Relaxed surfaces of SnZr2Ni3Pd6 (P63/mmc)

Miller indices refer to the conventional cell with roughly a = 5.5 Å, c = 13.4 Å. A slab's termination, or an adsorbate's site, needn't be the most stable one. Unless it was free, the lattice is the bulk crystal's, which may come from another functional.

A (0001) slab (6 Ni, 12 Pd, 2 Sn and 4 Zr atoms), relaxed in RPBE with the first 12 atoms held:
24
Lattice="5.6491 0 0 -2.8246 4.8923 0 0 0 26.5013" pbc="T T F"
Sn 0 0 6.074
Ni 2.825 0.076 6.343
Ni 1.478 2.408 6.343
Ni 4.171 2.408 6.343
Zr 2.825 1.631 8.444
Pd 0 1.646 8.482
Pd -1.399 4.069 8.482
Pd 1.399 4.069 8.482
Pd 1.428 0.825 10.836
Pd 4.221 0.825 10.836
Pd 2.825 3.243 10.836
Zr 0 3.262 10.912
Sn 0 0 13.061
Ni 2.825 0.051 13.083
Ni 1.457 2.42 13.083
Ni 4.192 2.42 13.083
Pd 1.428 0.824 15.316
Pd 4.221 0.824 15.316
Pd 2.825 3.244 15.316
Zr 0 3.262 15.405
Zr 2.825 1.631 17.566
Pd 0 1.644 17.692
Pd -1.4 4.07 17.692
Pd 1.4 4.07 17.692

A (0001) slab with H added as an adsorbate (1 H, 18 Ni, 36 Pd, 6 Sn and 12 Zr atoms), relaxed in RPBE with the first 36 atoms held:
73
Lattice="0 9.7845 0 -8.4737 4.8923 0 0 0 26.5013" pbc="T T F"
Pd 0 1.647 6.3
Pd -7.048 4.069 6.3
Pd -4.251 4.069 6.3
Pd -1.399 4.069 6.3
Pd -2.825 6.539 6.3
Pd -7.075 8.961 6.3
Pd -4.223 8.961 6.3
Pd -1.426 8.961 6.3
Pd -5.649 11.431 6.3
Zr -2.825 1.631 6.418
Zr -5.649 6.523 6.418
Zr 0 6.523 6.418
Zr -5.649 3.262 8.592
Zr 0 3.262 8.592
Zr -2.825 8.154 8.592
Pd -1.429 0.825 8.669
Pd -2.825 3.242 8.669
Pd -7.044 5.718 8.669
Pd -4.254 5.718 8.669
Pd -1.395 5.718 8.669
Pd -5.649 8.134 8.669
Pd 0 8.134 8.669
Pd -7.079 10.61 8.669
Pd -4.22 10.61 8.669
Sn 0 0 10.912
Ni -4.178 2.412 10.912
Ni -1.471 2.412 10.912
Sn -2.825 4.892 10.912
Ni -5.649 4.96 10.912
Ni 0 4.96 10.912
Ni -7.003 7.305 10.912
Ni -4.295 7.305 10.912
Ni -1.354 7.305 10.912
Sn -5.649 9.785 10.912
Ni -2.825 9.852 10.912
Ni -7.12 12.197 10.912
Zr -5.648 3.261 13.088
Zr -0.001 3.261 13.088
Zr -2.825 8.156 13.088
Pd -1.424 0.822 13.15
Pd -2.825 3.248 13.15
Pd -7.047 5.715 13.153
Pd -4.251 5.716 13.153
Pd -1.399 5.716 13.153
Pd -5.65 8.137 13.153
Pd 0.001 8.137 13.153
Pd -7.076 10.607 13.153
Pd -4.225 10.607 13.15
Zr -2.825 1.631 15.501
Pd -0.005 1.643 15.516
Pd -7.042 4.065 15.502
Pd -4.245 4.066 15.516
Pd -1.404 4.066 15.516
Zr -5.649 6.523 15.546
Pd -2.825 6.546 15.502
Zr 0 6.523 15.546
Pd -7.081 8.958 15.502
Pd -4.223 8.967 15.516
Pd -1.426 8.967 15.516
Pd -5.644 11.428 15.516
Ni -4.131 2.385 17.665
Ni -1.518 2.385 17.665
Ni -5.629 4.968 17.652
Ni -0.02 4.968 17.652
Ni -7.006 7.283 17.652
Ni -4.313 7.318 17.652
Ni -1.336 7.318 17.652
Ni -2.825 9.906 17.665
Ni -7.117 12.175 17.652
Sn -8.425 4.864 17.904
Sn -2.825 4.948 17.904
Sn -5.697 9.757 17.904
H -2.825 1.631 18.519

A (0001) slab with H added as an adsorbate (1 H, 18 Ni, 36 Pd, 6 Sn and 12 Zr atoms), relaxed in RPBE with the first 36 atoms held:
73
Lattice="0 9.7845 0 -8.4737 4.8923 0 0 0 26.5013" pbc="T T F"
Pd 0 1.647 6.3
Pd -7.048 4.069 6.3
Pd -4.251 4.069 6.3
Pd -1.399 4.069 6.3
Pd -2.825 6.539 6.3
Pd -7.075 8.961 6.3
Pd -4.223 8.961 6.3
Pd -1.426 8.961 6.3
Pd -5.649 11.431 6.3
Zr -2.825 1.631 6.418
Zr -5.649 6.523 6.418
Zr 0 6.523 6.418
Zr -5.649 3.262 8.592
Zr 0 3.262 8.592
Zr -2.825 8.154 8.592
Pd -1.429 0.825 8.669
Pd -2.825 3.242 8.669
Pd -7.044 5.718 8.669
Pd -4.254 5.718 8.669
Pd -1.395 5.718 8.669
Pd -5.649 8.134 8.669
Pd 0 8.134 8.669
Pd -7.079 10.61 8.669
Pd -4.22 10.61 8.669
Sn 0 0 10.912
Ni -4.178 2.412 10.912
Ni -1.471 2.412 10.912
Sn -2.825 4.892 10.912
Ni -5.649 4.96 10.912
Ni 0 4.96 10.912
Ni -7.003 7.305 10.912
Ni -4.295 7.305 10.912
Ni -1.354 7.305 10.912
Sn -5.649 9.785 10.912
Ni -2.825 9.852 10.912
Ni -7.12 12.197 10.912
Zr -5.649 3.262 13.081
Zr 0 3.262 13.093
Zr -2.825 8.154 13.093
Pd -1.426 0.823 13.155
Pd -2.823 3.247 13.152
Pd -7.049 5.716 13.152
Pd -4.249 5.716 13.152
Pd -1.399 5.715 13.155
Pd -5.649 8.138 13.155
Pd -0.001 8.139 13.152
Pd -7.075 10.606 13.152
Pd -4.223 10.606 13.152
Zr -2.831 1.634 15.535
Pd -0.009 1.647 15.519
Pd -7.055 4.073 15.499
Pd -4.243 4.073 15.499
Pd -1.393 4.076 15.519
Zr -5.649 6.516 15.535
Pd -2.816 6.54 15.519
Pd -7.071 8.953 15.519
Pd -4.227 8.953 15.519
Pd -1.431 8.969 15.519
Zr -8.468 11.419 15.535
Pd -5.649 11.423 15.499
Ni -1.537 2.416 17.645
Ni -6.973 7.245 17.645
Ni -4.325 7.245 17.645
Ni -1.288 7.309 17.645
Ni -8.437 9.907 17.645
Ni -2.861 9.907 17.645
Ni -4.227 2.44 17.723
Ni -5.649 4.904 17.723
Ni -7.072 12.225 17.723
Sn -0.011 0.007 17.927
Sn -2.813 4.899 17.927
Sn -5.649 9.771 17.927
H -5.649 3.262 18.236

A (0001) slab with CO added as an adsorbate (1 C, 18 Ni, 1 O, 36 Pd, 6 Sn and 12 Zr atoms), relaxed in RPBE with the first 36 atoms held:
74
Lattice="0 9.7845 0 -8.4737 4.8923 0 0 0 26.5013" pbc="T T F"
Pd 0 1.647 6.3
Pd -7.048 4.069 6.3
Pd -4.251 4.069 6.3
Pd -1.399 4.069 6.3
Pd -2.825 6.539 6.3
Pd -7.075 8.961 6.3
Pd -4.223 8.961 6.3
Pd -1.426 8.961 6.3
Pd -5.649 11.431 6.3
Zr -2.825 1.631 6.418
Zr -5.649 6.523 6.418
Zr 0 6.523 6.418
Zr -5.649 3.262 8.592
Zr 0 3.262 8.592
Zr -2.825 8.154 8.592
Pd -1.429 0.825 8.669
Pd -2.825 3.242 8.669
Pd -7.044 5.718 8.669
Pd -4.254 5.718 8.669
Pd -1.395 5.718 8.669
Pd -5.649 8.134 8.669
Pd 0 8.134 8.669
Pd -7.079 10.61 8.669
Pd -4.22 10.61 8.669
Sn 0 0 10.912
Ni -4.178 2.412 10.912
Ni -1.471 2.412 10.912
Sn -2.825 4.892 10.912
Ni -5.649 4.96 10.912
Ni 0 4.96 10.912
Ni -7.003 7.305 10.912
Ni -4.295 7.305 10.912
Ni -1.354 7.305 10.912
Sn -5.649 9.785 10.912
Ni -2.825 9.852 10.912
Ni -7.12 12.197 10.912
Pd -2.827 3.25 13.149
Zr -0.007 3.259 13.09
Zr -2.827 8.16 13.09
Pd -4.229 10.606 13.149
Pd -1.425 10.606 13.149
Zr -5.647 13.043 13.09
Pd -7.048 5.714 13.157
Pd -4.252 5.718 13.156
Pd -1.402 5.719 13.157
Pd -5.654 8.138 13.157
Pd 0 8.138 13.157
Pd -7.079 10.606 13.157
Pd -0.018 1.634 15.526
Pd -4.237 4.065 15.526
Pd -1.421 4.065 15.526
Zr -5.653 6.523 15.533
Zr -0.004 6.523 15.534
Pd -2.829 6.563 15.502
Pd -7.1 8.95 15.502
Pd -4.233 8.979 15.526
Pd -1.426 8.98 15.527
Pd -5.641 11.418 15.527
Zr -2.829 11.416 15.456
Pd -7.032 13.842 15.503
Ni -4.115 2.375 17.689
Ni -1.542 2.374 17.688
Ni -5.595 4.988 17.657
Ni -0.063 4.987 17.657
Ni -7.014 7.241 17.657
Ni -4.352 7.342 17.657
Ni -1.306 7.342 17.657
Ni -2.831 9.93 17.689
Ni -7.12 12.133 17.657
Sn -2.829 5.049 17.911
Sn -5.788 9.707 17.912
Sn -8.343 14.599 17.911
C -2.829 11.416 18.962
O -2.828 1.632 20.161

A (0001) slab with CO added as an adsorbate (1 C, 18 Ni, 1 O, 36 Pd, 6 Sn and 12 Zr atoms), relaxed in RPBE with the first 36 atoms held:
74
Lattice="0 9.7845 0 -8.4737 4.8923 0 0 0 26.5013" pbc="T T F"
Pd 0 1.647 6.3
Pd -7.048 4.069 6.3
Pd -4.251 4.069 6.3
Pd -1.399 4.069 6.3
Pd -2.825 6.539 6.3
Pd -7.075 8.961 6.3
Pd -4.223 8.961 6.3
Pd -1.426 8.961 6.3
Pd -5.649 11.431 6.3
Zr -2.825 1.631 6.418
Zr -5.649 6.523 6.418
Zr 0 6.523 6.418
Zr -5.649 3.262 8.592
Zr 0 3.262 8.592
Zr -2.825 8.154 8.592
Pd -1.429 0.825 8.669
Pd -2.825 3.242 8.669
Pd -7.044 5.718 8.669
Pd -4.254 5.718 8.669
Pd -1.395 5.718 8.669
Pd -5.649 8.134 8.669
Pd 0 8.134 8.669
Pd -7.079 10.61 8.669
Pd -4.22 10.61 8.669
Sn 0 0 10.912
Ni -4.178 2.412 10.912
Ni -1.471 2.412 10.912
Sn -2.825 4.892 10.912
Ni -5.649 4.96 10.912
Ni 0 4.96 10.912
Ni -7.003 7.305 10.912
Ni -4.295 7.305 10.912
Ni -1.354 7.305 10.912
Sn -5.649 9.785 10.912
Ni -2.825 9.852 10.912
Ni -7.12 12.197 10.912
Zr -5.649 3.262 13.091
Zr 0 3.262 13.098
Zr -2.825 8.154 13.077
Pd -1.425 0.823 13.152
Pd -2.827 3.248 13.156
Pd -7.048 5.712 13.156
Pd -4.252 5.713 13.158
Pd -1.399 5.715 13.152
Pd -5.649 8.139 13.152
Pd -7.072 10.609 13.156
Pd -4.224 10.611 13.158
Pd -8.471 13.03 13.158
Zr -2.814 1.634 15.52
Pd -4.262 4.079 15.532
Pd -1.409 4.071 15.518
Pd -8.471 6.529 15.518
Zr -5.658 6.53 15.52
Pd -2.839 6.54 15.505
Zr -0.002 6.512 15.52
Pd -1.42 8.948 15.505
Pd -7.068 8.969 15.518
Pd -4.214 8.973 15.505
Pd -5.635 11.436 15.532
Pd -7.05 13.839 15.532
Ni -4.043 2.424 17.645
Ni -5.727 5.071 17.645
Ni -1.339 7.212 17.634
Ni -4.383 7.338 17.634
Ni -2.752 9.911 17.634
Ni -7.177 12.074 17.645
Ni -1.328 2.484 17.801
Ni -0.009 4.801 17.801
Ni -7.136 7.392 17.801
Sn -2.887 4.939 17.925
Sn -0.009 9.707 17.925
Sn -5.577 9.816 17.925
C 0 3.262 19.049
O 0 3.262 20.243

A (10-10) slab (12 Ni, 24 Pd, 4 Sn and 8 Zr atoms), relaxed in RPBE:
48
Lattice="5.6491 0 0 0 13.6795 0 0 0 24.7845" pbc="T T F"
Sn 0 10.26 7.889
Ni 2.825 10.26 8.168
Pd 1.427 7.896 8.271
Pd 4.222 7.896 8.271
Pd 1.427 12.623 8.271
Pd 4.222 12.623 8.271
Pd 0 1.299 9.079
Pd 0 5.541 9.079
Zr 2.825 1.325 9.221
Zr 2.825 5.514 9.221
Ni 1.304 3.42 10.081
Ni 4.345 3.42 10.081
Ni 1.421 10.26 10.161
Ni 4.228 10.26 10.161
Zr 0 7.977 10.598
Zr 0 12.543 10.598
Pd 2.825 7.953 10.693
Pd 2.825 12.567 10.693
Pd 1.393 1.171 11.596
Pd 4.256 1.171 11.596
Pd 1.393 5.669 11.596
Pd 4.256 5.669 11.596
Sn 2.825 3.42 12.326
Ni 0 3.42 12.407
Ni 0 10.26 12.377
Sn 2.825 10.26 12.458
Pd 1.393 8.011 13.189
Pd 4.256 8.011 13.189
Pd 1.393 12.509 13.189
Pd 4.256 12.509 13.189
Pd 2.825 1.113 14.092
Pd 2.825 5.727 14.092
Zr 0 1.137 14.186
Zr 0 5.703 14.186
Ni 1.421 3.42 14.624
Ni 4.228 3.42 14.624
Ni 1.304 10.26 14.704
Ni 4.345 10.26 14.704
Zr 2.825 8.165 15.564
Zr 2.825 12.354 15.564
Pd 0 8.139 15.706
Pd 0 12.381 15.706
Pd 1.427 1.056 16.514
Pd 4.222 1.056 16.514
Pd 1.427 5.784 16.514
Pd 4.222 5.784 16.514
Ni 2.825 3.42 16.616
Sn 0 3.42 16.895

A (10-10) slab with H added as an adsorbate (1 H, 24 Ni, 48 Pd, 8 Sn and 16 Zr atoms), relaxed in RPBE with the first 52 atoms held:
97
Lattice="11.2982 0 0 0 13.6795 0 0 0 24.7845" pbc="T T F"
Sn 0 10.26 6.639
Sn 5.649 10.26 6.639
Ni 2.825 10.26 6.918
Ni 8.474 10.26 6.918
Pd 1.427 7.896 7.021
Pd 4.222 7.896 7.021
Pd 7.076 7.896 7.021
Pd 9.871 7.896 7.021
Pd 1.427 12.623 7.021
Pd 4.222 12.623 7.021
Pd 7.076 12.623 7.021
Pd 9.871 12.623 7.021
Pd 0 1.299 7.829
Pd 5.649 1.299 7.829
Pd 0 5.541 7.829
Pd 5.649 5.541 7.829
Zr 2.825 1.325 7.971
Zr 8.474 1.325 7.971
Zr 2.825 5.514 7.971
Zr 8.474 5.514 7.971
Ni 1.304 3.42 8.831
Ni 4.345 3.42 8.831
Ni 6.953 3.42 8.831
Ni 9.994 3.42 8.831
Ni 1.421 10.26 8.911
Ni 4.228 10.26 8.911
Ni 7.07 10.26 8.911
Ni 9.877 10.26 8.911
Zr 0 7.977 9.348
Zr 5.649 7.977 9.348
Zr 0 12.543 9.348
Zr 5.649 12.543 9.348
Pd 2.825 7.953 9.443
Pd 8.474 7.953 9.443
Pd 2.825 12.567 9.443
Pd 8.474 12.567 9.443
Pd 1.393 1.171 10.346
Pd 4.256 1.171 10.346
Pd 7.042 1.171 10.346
Pd 9.905 1.171 10.346
Pd 1.393 5.669 10.346
Pd 4.256 5.669 10.346
Pd 7.042 5.669 10.346
Pd 9.905 5.669 10.346
Sn 2.825 3.42 11.076
Sn 8.474 3.42 11.076
Ni 0 10.26 11.127
Ni 5.649 10.26 11.127
Ni 0 3.42 11.157
Ni 5.649 3.42 11.157
Sn 2.825 10.26 11.208
Sn 8.474 10.26 11.208
Pd 1.395 8.014 11.94
Pd 4.254 8.014 11.94
Pd 7.042 8.014 11.936
Pd 9.906 8.014 11.936
Pd 1.395 12.505 11.94
Pd 4.254 12.505 11.94
Pd 7.042 12.505 11.936
Pd 9.906 12.505 11.936
Pd 2.825 1.135 12.831
Pd 8.474 1.105 12.843
Pd 2.825 5.704 12.831
Pd 8.474 5.735 12.843
Zr 5.656 1.138 12.933
Zr 11.291 1.138 12.933
Zr 5.656 5.702 12.933
Zr 11.291 5.702 12.933
Ni 1.411 3.42 13.382
Ni 4.238 3.42 13.382
Ni 7.077 3.42 13.37
Ni 9.87 3.42 13.37
Ni 1.347 10.26 13.5
Ni 4.302 10.26 13.5
Ni 6.904 10.26 13.457
Ni 10.043 10.26 13.457
Zr 2.825 8.05 14.316
Zr 8.474 8.187 14.306
Zr 8.474 12.332 14.306
Zr 2.825 12.469 14.316
H 2.825 10.26 14.438
Pd -0.001 8.122 14.454
Pd 5.65 8.122 14.454
Pd -0.001 12.397 14.454
Pd 5.65 12.397 14.454
Pd 1.424 1.079 15.269
Pd 4.225 1.079 15.269
Pd 7.079 1.051 15.267
Pd 9.868 1.051 15.267
Pd 1.424 5.761 15.269
Pd 4.225 5.761 15.269
Pd 7.079 5.789 15.267
Pd 9.868 5.789 15.267
Ni 2.825 3.42 15.368
Ni 8.474 3.42 15.368
Sn 5.678 3.42 15.651
Sn 11.269 3.42 15.651

A (10-10) slab with H added as an adsorbate (1 H, 24 Ni, 48 Pd, 8 Sn and 16 Zr atoms), relaxed in RPBE with the first 52 atoms held:
97
Lattice="11.2982 0 0 0 13.6795 0 0 0 24.7845" pbc="T T F"
Sn 0 10.26 6.639
Sn 5.649 10.26 6.639
Ni 2.825 10.26 6.918
Ni 8.474 10.26 6.918
Pd 1.427 7.896 7.021
Pd 4.222 7.896 7.021
Pd 7.076 7.896 7.021
Pd 9.871 7.896 7.021
Pd 1.427 12.623 7.021
Pd 4.222 12.623 7.021
Pd 7.076 12.623 7.021
Pd 9.871 12.623 7.021
Pd 0 1.299 7.829
Pd 5.649 1.299 7.829
Pd 0 5.541 7.829
Pd 5.649 5.541 7.829
Zr 2.825 1.325 7.971
Zr 8.474 1.325 7.971
Zr 2.825 5.514 7.971
Zr 8.474 5.514 7.971
Ni 1.304 3.42 8.831
Ni 4.345 3.42 8.831
Ni 6.953 3.42 8.831
Ni 9.994 3.42 8.831
Ni 1.421 10.26 8.911
Ni 4.228 10.26 8.911
Ni 7.07 10.26 8.911
Ni 9.877 10.26 8.911
Zr 0 7.977 9.348
Zr 5.649 7.977 9.348
Zr 0 12.543 9.348
Zr 5.649 12.543 9.348
Pd 2.825 7.953 9.443
Pd 8.474 7.953 9.443
Pd 2.825 12.567 9.443
Pd 8.474 12.567 9.443
Pd 1.393 1.171 10.346
Pd 4.256 1.171 10.346
Pd 7.042 1.171 10.346
Pd 9.905 1.171 10.346
Pd 1.393 5.669 10.346
Pd 4.256 5.669 10.346
Pd 7.042 5.669 10.346
Pd 9.905 5.669 10.346
Sn 2.825 3.42 11.076
Sn 8.474 3.42 11.076
Ni 0 10.26 11.127
Ni 5.649 10.26 11.127
Ni 0 3.42 11.157
Ni 5.649 3.42 11.157
Sn 2.825 10.26 11.208
Sn 8.474 10.26 11.208
Pd 1.394 8.014 11.938
Pd 4.256 8.011 11.938
Pd 7.042 8.011 11.938
Pd 9.905 8.014 11.938
Pd 1.39 12.513 11.945
Pd 4.257 12.51 11.937
Pd 7.041 12.51 11.937
Pd 9.909 12.513 11.945
Pd 2.82 1.112 12.846
Pd 8.478 1.112 12.846
Pd 2.821 5.729 12.841
Pd 8.477 5.729 12.841
Zr 5.649 1.136 12.939
Zr 0 1.157 12.915
Zr 0 5.717 12.94
Zr 5.649 5.707 12.936
Ni 1.42 3.415 13.37
Ni 4.225 3.419 13.371
Ni 7.073 3.419 13.371
Ni 9.878 3.415 13.37
Ni 1.296 10.268 13.454
Ni 4.35 10.26 13.452
Ni 6.948 10.26 13.452
Ni 10.002 10.268 13.454
Zr 2.824 8.176 14.312
Zr 8.475 8.176 14.312
Zr 2.847 12.339 14.302
Zr 8.452 12.339 14.302
Pd 5.649 8.138 14.458
Pd 0 8.151 14.458
Pd 0 12.376 14.488
Pd 5.649 12.383 14.459
Pd 1.418 1.066 15.29
Pd 4.217 1.058 15.26
Pd 7.081 1.058 15.26
Pd 9.88 1.066 15.29
Pd 1.431 5.807 15.269
Pd 4.219 5.782 15.263
Pd 7.079 5.782 15.263
Pd 9.867 5.807 15.269
Ni 2.814 3.422 15.359
Ni 8.484 3.422 15.359
Sn 5.649 3.422 15.636
Sn 0 3.464 15.637
H 0 13.633 15.832

A (10-10) slab with H added as an adsorbate (1 H, 24 Ni, 48 Pd, 8 Sn and 16 Zr atoms), relaxed in RPBE with the first 52 atoms held:
97
Lattice="11.2982 0 0 0 13.6795 0 0 0 24.7845" pbc="T T F"
Sn 0 10.26 6.639
Sn 5.649 10.26 6.639
Ni 2.825 10.26 6.918
Ni 8.474 10.26 6.918
Pd 1.427 7.896 7.021
Pd 4.222 7.896 7.021
Pd 7.076 7.896 7.021
Pd 9.871 7.896 7.021
Pd 1.427 12.623 7.021
Pd 4.222 12.623 7.021
Pd 7.076 12.623 7.021
Pd 9.871 12.623 7.021
Pd 0 1.299 7.829
Pd 5.649 1.299 7.829
Pd 0 5.541 7.829
Pd 5.649 5.541 7.829
Zr 2.825 1.325 7.971
Zr 8.474 1.325 7.971
Zr 2.825 5.514 7.971
Zr 8.474 5.514 7.971
Ni 1.304 3.42 8.831
Ni 4.345 3.42 8.831
Ni 6.953 3.42 8.831
Ni 9.994 3.42 8.831
Ni 1.421 10.26 8.911
Ni 4.228 10.26 8.911
Ni 7.07 10.26 8.911
Ni 9.877 10.26 8.911
Zr 0 7.977 9.348
Zr 5.649 7.977 9.348
Zr 0 12.543 9.348
Zr 5.649 12.543 9.348
Pd 2.825 7.953 9.443
Pd 8.474 7.953 9.443
Pd 2.825 12.567 9.443
Pd 8.474 12.567 9.443
Pd 1.393 1.171 10.346
Pd 4.256 1.171 10.346
Pd 7.042 1.171 10.346
Pd 9.905 1.171 10.346
Pd 1.393 5.669 10.346
Pd 4.256 5.669 10.346
Pd 7.042 5.669 10.346
Pd 9.905 5.669 10.346
Sn 2.825 3.42 11.076
Sn 8.474 3.42 11.076
Ni 0 10.26 11.127
Ni 5.649 10.26 11.127
Ni 0 3.42 11.157
Ni 5.649 3.42 11.157
Sn 2.825 10.26 11.208
Sn 8.474 10.26 11.208
Pd 1.394 8.01 11.937
Pd 7.043 8.007 11.935
Pd 9.908 8.01 11.938
Pd 1.389 12.506 11.931
Pd 4.257 12.503 11.936
Pd 7.04 12.506 11.946
Pd 9.905 12.507 11.939
Pd 4.256 8.028 11.95
Pd 2.828 1.109 12.836
Pd 8.48 1.113 12.84
Pd 2.832 5.734 12.838
Pd 8.477 5.722 12.838
Zr 0.004 1.133 12.935
Zr 5.654 1.132 12.935
Zr 0.004 5.702 12.932
Zr 5.655 5.699 12.933
Ni 1.428 3.42 13.368
Ni 4.229 3.418 13.369
Ni 7.073 3.416 13.372
Ni 9.882 3.417 13.373
Ni 1.275 10.252 13.435
Ni 4.386 10.237 13.504
Ni 6.993 10.242 13.45
Ni 9.981 10.254 13.463
Zr 8.485 8.146 14.317
Zr 2.826 8.163 14.31
Zr 2.817 12.349 14.302
Zr 8.479 12.358 14.319
Pd 0.006 8.132 14.457
Pd 5.684 8.099 14.452
Pd 0.006 12.372 14.453
Pd 5.693 12.356 14.484
H 4.408 10.935 14.966
Pd 1.437 1.038 15.262
Pd 4.227 1.047 15.258
Pd 7.079 1.05 15.258
Pd 9.879 1.048 15.264
Pd 1.436 5.778 15.258
Pd 4.225 5.772 15.262
Pd 7.087 5.754 15.268
Pd 9.878 5.769 15.261
Ni 2.825 3.403 15.363
Ni 8.483 3.403 15.364
Sn 0.01 3.412 15.637
Sn 5.65 3.411 15.641

A (10-10) slab with CO added as an adsorbate (1 C, 24 Ni, 1 O, 48 Pd, 8 Sn and 16 Zr atoms), relaxed in RPBE with the first 52 atoms held:
98
Lattice="11.2982 0 0 0 13.6795 0 0 0 24.7845" pbc="T T F"
Sn 0 10.26 6.639
Sn 5.649 10.26 6.639
Ni 2.825 10.26 6.918
Ni 8.474 10.26 6.918
Pd 1.427 7.896 7.021
Pd 4.222 7.896 7.021
Pd 7.076 7.896 7.021
Pd 9.871 7.896 7.021
Pd 1.427 12.623 7.021
Pd 4.222 12.623 7.021
Pd 7.076 12.623 7.021
Pd 9.871 12.623 7.021
Pd 0 1.299 7.829
Pd 5.649 1.299 7.829
Pd 0 5.541 7.829
Pd 5.649 5.541 7.829
Zr 2.825 1.325 7.971
Zr 8.474 1.325 7.971
Zr 2.825 5.514 7.971
Zr 8.474 5.514 7.971
Ni 1.304 3.42 8.831
Ni 4.345 3.42 8.831
Ni 6.953 3.42 8.831
Ni 9.994 3.42 8.831
Ni 1.421 10.26 8.911
Ni 4.228 10.26 8.911
Ni 7.07 10.26 8.911
Ni 9.877 10.26 8.911
Zr 0 7.977 9.348
Zr 5.649 7.977 9.348
Zr 0 12.543 9.348
Zr 5.649 12.543 9.348
Pd 2.825 7.953 9.443
Pd 8.474 7.953 9.443
Pd 2.825 12.567 9.443
Pd 8.474 12.567 9.443
Pd 1.393 1.171 10.346
Pd 4.256 1.171 10.346
Pd 7.042 1.171 10.346
Pd 9.905 1.171 10.346
Pd 1.393 5.669 10.346
Pd 4.256 5.669 10.346
Pd 7.042 5.669 10.346
Pd 9.905 5.669 10.346
Sn 2.825 3.42 11.076
Sn 8.474 3.42 11.076
Ni 0 10.26 11.127
Ni 5.649 10.26 11.127
Ni 0 3.42 11.157
Ni 5.649 3.42 11.157
Sn 2.825 10.26 11.208
Sn 8.474 10.26 11.208
Pd 1.397 8.014 11.941
Pd 4.252 8.014 11.941
Pd 7.04 8.02 11.928
Pd 9.907 8.02 11.928
Pd 7.037 12.503 11.934
Pd 9.911 12.503 11.934
Pd 1.405 12.498 11.977
Pd 4.244 12.498 11.977
Pd 8.474 1.107 12.837
Pd 2.824 1.177 12.811
Pd 2.824 5.662 12.81
Pd 8.474 5.741 12.84
Zr 5.655 1.149 12.918
Zr 11.292 1.149 12.918
Zr 5.656 5.704 12.927
Zr 11.291 5.704 12.927
Ni 1.387 3.424 13.406
Ni 4.262 3.424 13.406
Ni 7.082 3.424 13.37
Ni 9.866 3.424 13.37
Ni 6.892 10.265 13.443
Ni 10.055 10.265 13.443
Ni 1.405 10.259 13.549
Ni 4.244 10.259 13.549
Zr 8.474 8.179 14.293
Zr 8.474 12.359 14.298
Zr 2.824 7.993 14.378
Pd 5.672 8.117 14.439
Pd 11.275 8.117 14.439
Pd 5.685 12.431 14.443
Pd 11.263 12.431 14.443
Zr 2.825 12.534 14.49
C 2.824 10.167 14.945
Pd 1.413 1.136 15.263
Pd 4.236 1.136 15.263
Pd 7.086 1.068 15.263
Pd 9.862 1.068 15.264
Pd 1.412 5.733 15.273
Pd 4.236 5.733 15.273
Pd 7.083 5.799 15.265
Pd 9.864 5.799 15.265
Ni 2.824 3.437 15.374
Ni 8.474 3.435 15.377
Sn 5.712 3.432 15.677
Sn 11.235 3.432 15.677
O 2.825 11.008 15.946

A (10-10) slab with CO added as an adsorbate (1 C, 24 Ni, 1 O, 48 Pd, 8 Sn and 16 Zr atoms), relaxed in RPBE with the first 52 atoms held:
98
Lattice="11.2982 0 0 0 13.6795 0 0 0 24.7845" pbc="T T F"
Sn 0 10.26 6.639
Sn 5.649 10.26 6.639
Ni 2.825 10.26 6.918
Ni 8.474 10.26 6.918
Pd 1.427 7.896 7.021
Pd 4.222 7.896 7.021
Pd 7.076 7.896 7.021
Pd 9.871 7.896 7.021
Pd 1.427 12.623 7.021
Pd 4.222 12.623 7.021
Pd 7.076 12.623 7.021
Pd 9.871 12.623 7.021
Pd 0 1.299 7.829
Pd 5.649 1.299 7.829
Pd 0 5.541 7.829
Pd 5.649 5.541 7.829
Zr 2.825 1.325 7.971
Zr 8.474 1.325 7.971
Zr 2.825 5.514 7.971
Zr 8.474 5.514 7.971
Ni 1.304 3.42 8.831
Ni 4.345 3.42 8.831
Ni 6.953 3.42 8.831
Ni 9.994 3.42 8.831
Ni 1.421 10.26 8.911
Ni 4.228 10.26 8.911
Ni 7.07 10.26 8.911
Ni 9.877 10.26 8.911
Zr 0 7.977 9.348
Zr 5.649 7.977 9.348
Zr 0 12.543 9.348
Zr 5.649 12.543 9.348
Pd 2.825 7.953 9.443
Pd 8.474 7.953 9.443
Pd 2.825 12.567 9.443
Pd 8.474 12.567 9.443
Pd 1.393 1.171 10.346
Pd 4.256 1.171 10.346
Pd 7.042 1.171 10.346
Pd 9.905 1.171 10.346
Pd 1.393 5.669 10.346
Pd 4.256 5.669 10.346
Pd 7.042 5.669 10.346
Pd 9.905 5.669 10.346
Sn 2.825 3.42 11.076
Sn 8.474 3.42 11.076
Ni 0 10.26 11.127
Ni 5.649 10.26 11.127
Ni 0 3.42 11.157
Ni 5.649 3.42 11.157
Sn 2.825 10.26 11.208
Sn 8.474 10.26 11.208
Pd 1.393 8.01 11.935
Pd 4.256 8.01 11.936
Pd 7.04 8.011 11.936
Pd 9.907 8.011 11.936
Pd 1.393 12.509 11.935
Pd 4.256 12.509 11.936
Pd 7.04 12.508 11.936
Pd 9.907 12.508 11.936
Pd 2.825 1.114 12.826
Pd 8.474 1.101 12.837
Pd 2.825 5.726 12.826
Pd 8.474 5.739 12.837
Zr 0.006 1.147 12.935
Zr 5.643 1.147 12.935
Zr 0.006 5.693 12.935
Zr 5.643 5.693 12.935
Ni 7.083 3.42 13.351
Ni 9.865 3.42 13.351
Ni 1.492 3.42 13.454
Ni 4.157 3.42 13.454
Ni 1.316 10.26 13.455
Ni 4.333 10.26 13.455
Ni 6.946 10.26 13.451
Ni 10.001 10.26 13.451
Zr 2.825 8.155 14.314
Zr 8.474 8.173 14.309
Zr 8.474 12.346 14.309
Zr 2.825 12.364 14.314
Pd 0 8.14 14.452
Pd 5.649 8.14 14.452
Pd 0 12.379 14.452
Pd 5.649 12.379 14.452
Pd 1.426 1.06 15.243
Pd 4.223 1.06 15.244
Pd 1.426 5.78 15.243
Pd 4.223 5.78 15.244
Pd 7.081 1.047 15.26
Pd 9.866 1.047 15.259
Pd 7.081 5.792 15.26
Pd 9.866 5.793 15.259
Ni 8.474 3.42 15.355
Sn 5.69 3.42 15.629
Sn 11.257 3.42 15.628
Ni 2.826 3.42 15.675
C 2.824 3.421 17.445
O 2.827 3.423 18.607
